Relaxed structures from a DFT study of Co(CO)(NO) adsorbed on Al/Co-terminated CoAl(110)

They can include metastable forms and reference structures, such as a clean host or a free molecule. Learned potentials proposed many of the starting structures, and made any amorphous part.

A slab (Al32CCo33NO2), relaxed in rev-vdW-DF2 with the first 32 atoms held:
69
Lattice="9.8332 0 0 -3.2777 9.2708 0 0 0 22.5" pbc="T T F"
Al 0 0 6
Co 2.458 0 6
Al 4.917 0 6
Co 7.375 0 6
Co -0.819 2.318 6
Al 1.639 2.318 6
Co 4.097 2.318 6
Al 6.555 2.318 6
Al -1.639 4.635 6
Co 0.819 4.635 6
Al 3.278 4.635 6
Co 5.736 4.635 6
Co -2.458 6.953 6
Al 0 6.953 6
Co 2.458 6.953 6
Al 4.917 6.953 6
Co 0.819 1.159 8.007
Al 3.278 1.159 8.007
Co 5.736 1.159 8.007
Al 8.194 1.159 8.007
Al 0 3.477 8.007
Co 2.458 3.477 8.007
Al 4.917 3.477 8.007
Co 7.375 3.477 8.007
Co -0.819 5.794 8.007
Al 1.639 5.794 8.007
Co 4.097 5.794 8.007
Al 6.555 5.794 8.007
Al -1.639 8.112 8.007
Co 0.819 8.112 8.007
Al 3.278 8.112 8.007
Co 5.736 8.112 8.007
Al 4.898 0.026 10.005
Co 7.384 0.008 9.984
Co -0.815 2.316 10.003
Al 1.636 2.295 9.982
Co 4.099 2.318 10
Al 6.564 2.338 9.978
Co 0.813 4.624 9.982
Al 3.293 4.612 10.004
Co 5.729 4.654 10.034
Al -0.002 6.949 10.01
Co 2.462 6.956 9.989
Al 4.916 6.954 10.013
Co 7.371 6.955 10.049
Co -0.815 9.247 10.032
Al -1.628 4.636 10.056
Al 6.547 9.264 10.067
Co 5.765 1.29 11.909
Co 2.448 3.356 11.909
Co 0.863 1.213 11.955
Co 7.353 3.414 11.951
Al 1.725 5.6 11.955
Co 4.163 5.842 12.044
Co 0.787 8.021 12.019
Al 3.184 8.34 11.956
Al 8.251 1.143 12.149
Al 6.692 5.708 12.144
Co -0.688 5.941 12.085
Co 5.616 7.936 12.09
Al 3.328 1.105 12.166
Al -0.035 3.499 12.164
Al 4.886 3.515 12.177
Al -1.738 8.174 12.157
C 0.443 6.733 13.407
N 4.349 7.187 13.352
Co 2.51 6.969 13.665
O 0.769 6.762 14.613
O 4.264 7.037 14.637

A slab (Al32CCo33NO2, net moment 0.2 μB), relaxed in rev-vdW-DF2 with the first 32 atoms held:
69
Lattice="9.8332 0 0 -3.2777 9.2708 0 0 0 22.5" pbc="T T F"
Al 0 0 6
Co 2.458 0 6
Al 4.917 0 6
Co 7.375 0 6
Co -0.819 2.318 6
Al 1.639 2.318 6
Co 4.097 2.318 6
Al 6.555 2.318 6
Al -1.639 4.635 6
Co 0.819 4.635 6
Al 3.278 4.635 6
Co 5.736 4.635 6
Co -2.458 6.953 6
Al 0 6.953 6
Co 2.458 6.953 6
Al 4.917 6.953 6
Co 0.819 1.159 8.007
Al 3.278 1.159 8.007
Co 5.736 1.159 8.007
Al 8.194 1.159 8.007
Al 0 3.477 8.007
Co 2.458 3.477 8.007
Al 4.917 3.477 8.007
Co 7.375 3.477 8.007
Co -0.819 5.794 8.007
Al 1.639 5.794 8.007
Co 4.097 5.794 8.007
Al 6.555 5.794 8.007
Al -1.639 8.112 8.007
Co 0.819 8.112 8.007
Al 3.278 8.112 8.007
Co 5.736 8.112 8.007
Al 4.931 0.02 10.007
Co 7.346 0.012 10.03
Al 9.824 0.01 10.009
Co -0.825 2.331 10
Al 1.639 2.313 9.999
Co 4.118 2.295 10.03
Al 6.562 2.326 10.05
Al -1.635 4.641 10.045
Co 0.81 4.637 10.004
Al 3.29 4.63 10.009
Co 5.751 4.635 10
Co -2.454 6.945 10.004
Al -0.017 6.929 9.965
Co 2.442 6.961 10.008
Al 4.912 6.952 9.999
Co -0.806 9.258 10.008
Co 0.82 1.196 11.932
Co 2.461 3.437 11.916
Co 4.132 5.807 11.932
Co 0.768 8.039 11.892
Co 5.698 8.101 11.916
Co 7.391 3.5 11.979
Al 8.245 1.155 12.101
Al 4.897 3.523 12.101
Al 1.734 5.71 12.08
Co -0.727 5.925 12.071
Al -1.75 8.174 12.08
Al 3.229 1.145 12.154
Co 5.774 1.212 12.191
Al 0.013 3.51 12.157
Al 6.583 5.818 12.157
Al 3.281 8.062 12.154
C 0.034 7 13.323
Co 1.443 8.996 13.874
N 5.721 1.142 13.956
O 0.365 7.47 14.439
O 6.052 1.616 15.02

A slab (Al32CCo33NO2), relaxed in rev-vdW-DF2 with the first 32 atoms held:
69
Lattice="9.8332 0 0 -3.2777 9.2708 0 0 0 22.5" pbc="T T F"
Al 0 0 6
Co 2.458 0 6
Al 4.917 0 6
Co 7.375 0 6
Co -0.819 2.318 6
Al 1.639 2.318 6
Co 4.097 2.318 6
Al 6.555 2.318 6
Al -1.639 4.635 6
Co 0.819 4.635 6
Al 3.278 4.635 6
Co 5.736 4.635 6
Co -2.458 6.953 6
Al 0 6.953 6
Co 2.458 6.953 6
Al 4.917 6.953 6
Co 0.819 1.159 8.007
Al 3.278 1.159 8.007
Co 5.736 1.159 8.007
Al 8.194 1.159 8.007
Al 0 3.477 8.007
Co 2.458 3.477 8.007
Al 4.917 3.477 8.007
Co 7.375 3.477 8.007
Co -0.819 5.794 8.007
Al 1.639 5.794 8.007
Co 4.097 5.794 8.007
Al 6.555 5.794 8.007
Al -1.639 8.112 8.007
Co 0.819 8.112 8.007
Al 3.278 8.112 8.007
Co 5.736 8.112 8.007
Co 2.442 0.018 10.023
Al 4.914 0.001 10.015
Co -0.798 2.309 10.022
Al 1.639 2.319 10.034
Co 4.091 2.322 10.009
Al 6.554 2.317 10.012
Al -1.638 4.634 10.015
Co 0.825 4.631 10.008
Al 3.287 4.649 9.981
Co 5.737 4.635 9.994
Al 4.912 6.947 10.019
Al 0 6.952 10.012
Co 2.457 6.954 9.994
Co 7.368 6.953 9.994
Co 4.099 9.265 9.994
Al 6.55 9.263 10.021
Co 5.74 1.152 11.935
Co 2.487 3.518 11.93
Co 7.373 3.476 11.93
Co -0.828 5.797 11.936
Co 4.074 5.762 11.934
Co 0.818 8.111 11.93
Co 5.723 8.094 11.934
Co 0.785 1.114 12.085
Al 8.158 1.169 12.098
Al 6.542 5.779 12.139
Al -1.619 8.083 12.099
Al 3.267 8.095 12.139
Al 3.313 1.155 12.176
Al -0.017 3.51 12.175
Al 4.934 3.465 12.157
Al 1.621 5.808 12.157
Co 1.711 2.415 13.831
C 0.621 0.902 13.954
O 0.151 0.261 14.833
N 2.105 2.958 15.314
O 2.412 3.379 16.356

A slab (Al32CCo33NO2), relaxed in rev-vdW-DF2 with the first 32 atoms held:
69
Lattice="9.8332 0 0 -3.2777 9.2708 0 0 0 22.5" pbc="T T F"
Al 0 0 6
Co 2.458 0 6
Al 4.917 0 6
Co 7.375 0 6
Co -0.819 2.318 6
Al 1.639 2.318 6
Co 4.097 2.318 6
Al 6.555 2.318 6
Al -1.639 4.635 6
Co 0.819 4.635 6
Al 3.278 4.635 6
Co 5.736 4.635 6
Co -2.458 6.953 6
Al 0 6.953 6
Co 2.458 6.953 6
Al 4.917 6.953 6
Co 0.819 1.159 8.007
Al 3.278 1.159 8.007
Co 5.736 1.159 8.007
Al 8.194 1.159 8.007
Al 0 3.477 8.007
Co 2.458 3.477 8.007
Al 4.917 3.477 8.007
Co 7.375 3.477 8.007
Co -0.819 5.794 8.007
Al 1.639 5.794 8.007
Co 4.097 5.794 8.007
Al 6.555 5.794 8.007
Al -1.639 8.112 8.007
Co 0.819 8.112 8.007
Al 3.278 8.112 8.007
Co 5.736 8.112 8.007
Al 0.001 0.015 10.004
Co 2.458 0 9.983
Co 7.375 0.001 10.001
Al 1.625 2.312 10.004
Co 4.085 2.299 9.975
Al 6.548 2.311 10.04
Co 8.976 2.345 10.036
Al -1.635 4.645 10.04
Co 0.819 4.636 10.001
Al 3.275 4.626 10.036
Co 5.741 4.632 10.009
Co 2.496 6.926 10.033
Co -2.444 6.971 9.975
Al 0.016 6.959 10.003
Al 4.924 6.959 10.036
Al 1.638 9.254 10.003
Co 5.712 1.085 11.93
Co 0.806 1.168 11.933
Co 2.401 3.431 11.932
Co -0.758 5.842 11.93
Co 0.834 8.102 11.931
Co 5.76 8.181 11.932
Al 4.827 3.367 11.986
Al 6.629 5.915 11.986
Al 3.249 1.118 12.148
Al 8.189 1.157 12.132
Al -0.001 3.482 12.132
Al 1.653 5.792 12.144
Co 4.118 5.779 12.14
Al 3.284 8.1 12.144
Al -1.61 8.153 12.148
Co 7.351 3.493 12.17
Co 5.802 4.589 13.659
C 4.175 5.738 13.915
N 7.207 3.595 13.987
O 7.756 3.207 14.983
O 4.012 5.852 15.082

A slab (Al32CCo33NO2), relaxed in rev-vdW-DF2 with the first 32 atoms held:
69
Lattice="9.8332 0 0 -3.2777 9.2708 0 0 0 22.5" pbc="T T F"
Al 0 0 6
Co 2.458 0 6
Al 4.917 0 6
Co 7.375 0 6
Co -0.819 2.318 6
Al 1.639 2.318 6
Co 4.097 2.318 6
Al 6.555 2.318 6
Al -1.639 4.635 6
Co 0.819 4.635 6
Al 3.278 4.635 6
Co 5.736 4.635 6
Co -2.458 6.953 6
Al 0 6.953 6
Co 2.458 6.953 6
Al 4.917 6.953 6
Co 0.819 1.159 8.007
Al 3.278 1.159 8.007
Co 5.736 1.159 8.007
Al 8.194 1.159 8.007
Al 0 3.477 8.007
Co 2.458 3.477 8.007
Al 4.917 3.477 8.007
Co 7.375 3.477 8.007
Co -0.819 5.794 8.007
Al 1.639 5.794 8.007
Co 4.097 5.794 8.007
Al 6.555 5.794 8.007
Al -1.639 8.112 8.007
Co 0.819 8.112 8.007
Al 3.278 8.112 8.007
Co 5.736 8.112 8.007
Al 0.007 0.018 9.98
Co 7.374 0.007 10.002
Al 1.645 2.301 10.015
Co 4.105 2.309 9.999
Al 6.551 2.31 10.022
Co 8.992 2.331 10.018
Al -1.638 4.636 10.002
Co 0.812 4.64 10.021
Al 3.278 4.62 10.025
Co 5.724 4.646 10.012
Al 0.009 6.943 10.05
Co 2.483 6.919 10.039
Co -2.437 6.965 9.973
Al 4.906 6.978 10.016
Co -0.809 9.255 9.994
Al 1.642 9.254 10.004
Co 0.815 1.097 11.934
Co 5.738 1.095 11.94
Co 2.477 3.444 11.931
Al 6.521 6.002 11.929
Co 0.862 8.115 11.948
Co 5.775 8.23 11.907
Co 7.439 3.541 12.036
Al 3.262 1.132 12.15
Al 0.104 3.368 12.107
Al 4.937 3.366 12.093
Co -0.873 5.637 12.062
Co 4.111 5.729 12.129
Al 1.612 5.783 12.144
Al -1.58 8.095 12.148
Al 3.313 8.092 12.136
Al 8.184 1.2 12.175
N 7.848 4.833 13.342
Co 6.029 4.747 13.78
C 4.206 5.529 13.857
O 7.759 4.679 14.631
O 4.354 5.34 15.032
